Relaxed structures: Zn0.625Cd0.375S0.5625Se0.4375/GaAs0.6875P0.3125 on GaAs(110)

Each layer is strained to the substrate's lattice, and an alloy is one quasirandom cell.

A superlattice of the two layers (As22Cd12Ga32P10S18Se14Zn20), relaxed in r2SCAN:
128
Lattice="7.9917 0 0 0 11.302 0 0 0 31.781" pbc="T T T"
Zn 0.038 0.001 0.978
Se 2.107 4.215 0.968
Cd 7.955 5.73 1.005
Zn 4.027 5.798 0.967
S 1.983 9.844 1.009
Se 5.994 9.829 1.016
Zn 3.931 11.199 0.964
Se 5.888 4.112 1.093
Zn 2.029 8.426 2.933
S 7.876 1.184 3.038
Zn 6.019 2.623 3.049
S 3.993 7.044 2.991
S 0.012 7.228 3.032
Zn 5.966 8.375 3.035
Se 4.094 1.141 3.061
Cd 1.96 2.628 3.057
S 5.898 4.141 4.825
S 1.99 9.818 4.807
S 2.098 4.287 4.95
Zn 4.028 5.583 4.856
Zn 7.958 11.045 4.896
Cd 7.953 5.622 4.972
S 6 9.702 4.975
Zn 4.025 10.967 4.976
Cd 2.035 2.729 6.928
Cd 5.962 2.705 6.916
Zn 6.022 8.423 6.943
Se 3.983 0.999 7.005
Se 0.015 1.058 6.978
Se 4.116 6.897 6.964
S 7.906 7.109 6.993
Cd 2.021 8.49 6.975
Se 2.077 4.258 9.043
Se 5.905 4.106 9.131
Zn 4.038 5.685 9.118
Cd 7.932 5.745 9.093
Se 6 9.702 9.052
Zn 0.021 11.125 9.115
Zn 3.966 11.055 9.092
S 1.986 9.817 9.151
S 7.876 1.17 11.049
S 3.994 7.048 11.041
Zn 2.033 8.419 11.031
Se 4.097 1.137 11.085
Cd 1.954 2.631 11.093
Zn 6.027 2.618 11.069
S 0.014 7.226 11.12
Zn 5.966 8.369 11.121
S 5.903 4.146 12.83
Zn 4.031 5.556 12.878
S 1.99 9.811 12.892
Zn 7.954 11.027 12.913
S 2.096 4.281 12.999
Zn 4.033 10.959 13.02
Cd 7.951 5.617 13.062
S 6.008 9.682 13.074
Se 7.983 1.141 14.943
Se 4.009 1.118 14.983
Cd 5.98 2.869 15.022
Se 4.125 6.938 14.971
Cd 2.016 2.834 15.079
Cd 1.979 8.478 15.063
S 7.86 7.042 15.167
Zn 6.023 8.535 15.173
As 1.978 4.402 17.109
As 6 4.36 17.119
Ga 4.005 5.736 17.146
Ga 7.966 5.784 17.142
P 5.994 9.921 17.081
Ga 4.054 11.267 17.137
Ga 7.935 11.275 17.13
As 1.998 9.976 17.152
As 4.005 1.51 19.024
Ga 1.995 2.932 19.049
As 7.98 1.501 19.052
Ga 5.994 2.933 19.081
As 4.004 7.232 19.089
As 7.982 7.24 19.083
Ga 5.996 8.669 19.089
Ga 1.995 8.634 19.159
Ga 3.995 0.047 21.004
As 1.999 4.342 21.046
Ga 7.987 5.755 21.016
P 5.989 10.021 21.043
Ga 7.99 0.065 21.071
As 5.992 4.349 21.06
Ga 4.001 5.788 21.081
P 2.001 10.018 21.073
As 4.002 1.499 22.966
P 7.983 1.489 22.985
Ga 1.949 2.866 22.993
Ga 6.04 2.877 23
P 4.003 7.217 22.982
As 7.986 7.225 22.957
Ga 2.045 8.589 22.968
Ga 5.947 8.622 22.977
Ga 4.043 0.067 24.934
Ga 7.944 0.09 24.907
As 1.996 4.36 24.928
Ga 0 5.784 24.92
Ga 3.998 5.805 24.902
P 5.992 10.003 24.925
As 5.997 4.359 24.951
As 1.999 10.007 24.961
As 4.008 1.507 26.898
As 7.983 1.497 26.925
Ga 2.002 2.916 26.898
Ga 5.992 2.94 26.946
As 4.008 7.206 26.928
As 7.981 7.208 26.892
Ga 6 8.664 26.899
Ga 1.993 8.616 26.976
P 5.988 10.032 28.849
Ga 3.996 0.048 28.852
Ga 0.003 0.069 28.939
As 2 4.346 28.879
As 5.995 4.345 28.948
Ga 0.001 5.763 28.853
Ga 3.996 5.791 28.945
P 2.008 10.025 28.894
As 0.006 7.259 30.743
Ga 5.941 8.541 30.684
Ga 1.973 2.785 30.753
Ga 6.026 2.755 30.815
Ga 2.053 8.577 30.765
P 0.016 1.435 30.888
As 3.985 1.402 30.861
P 3.997 7.194 30.854
